Relaxed crystal structures

TlY(CO3)2 (R-3), relaxed in r2SCAN:
{"group": "R-3", "cell": {"a": 5.313, "c": 18.015}, "sites": [["Tl", "3a", 0, 0, 0], ["Y", "3b", 0, 0, 0.5], ["C", "6c", 0, 0, 0.2381], ["O", "18f", 0.7265, 0.8165, 0.2387]]}

CsSc(CO3)2 (R-3m), relaxed in r2SCAN:
{"group": "R-3m", "cell": {"a": 5.16, "c": 18.954}, "sites": [["Cs", "3a", 0, 0, 0], ["Sc", "3b", 0, 0, 0.5], ["C", "6c", 0, 0, 0.2291], ["O", "18h", 0.1434, 0.8566, 0.2307]]}

BaPb(CO3)2 (Pm), relaxed in r2SCAN:
{"group": "Pm", "cell": {"a": 4.495, "b": 5.199, "c": 6.732, "beta": 109.08}, "sites": [["Ba", "1a", 0.35, 0, 0.71], ["Pb", "1b", 0.6918, 0.5, 0.2539], ["C", "1a", 0.2982, 0, 0.2373], ["C", "1b", 0.7583, 0.5, 0.7199], ["O", "1a", 0.4881, 0, 0.129], ["O", "1b", 0.5972, 0.5, 0.8473], ["O", "2c", 0.214, 0.216, 0.2964], ["O", "2c", 0.8298, 0.2865, 0.6503]]}

BaPb(CO3)2 (Pmm2), relaxed in r2SCAN:
{"group": "Pmm2", "cell": {"a": 5.189, "b": 5.4, "c": 4.702}, "sites": [["Ba", "1b", 0, 0.5, 0.363], ["Pb", "1c", 0.5, 0, 0.6799], ["C", "1a", 0, 0, -0.0095], ["C", "1d", 0.5, 0.5, 0.9489], ["O", "1a", 0, 0, 0.2625], ["O", "1d", 0.5, 0.5, 0.674], ["O", "2g", 0, 0.2065, 0.8509], ["O", "2h", 0.5, 0.2935, 0.0857]]}

SrPb(CO3)2 (Pm), relaxed in r2SCAN:
{"group": "Pm", "cell": {"a": 4.344, "b": 5.1, "c": 6.549, "beta": 109.79}, "sites": [["Sr", "1a", 0.35, 0, 0.71], ["Pb", "1b", 0.6869, 0.5, 0.2507], ["C", "1a", 0.2855, 0, 0.2398], ["C", "1b", 0.7608, 0.5, 0.7322], ["O", "1a", 0.4553, 0, 0.1126], ["O", "1b", 0.566, 0.5, 0.8448], ["O", "2c", 0.2117, 0.2183, 0.3105], ["O", "2c", 0.8449, 0.2806, 0.6708]]}
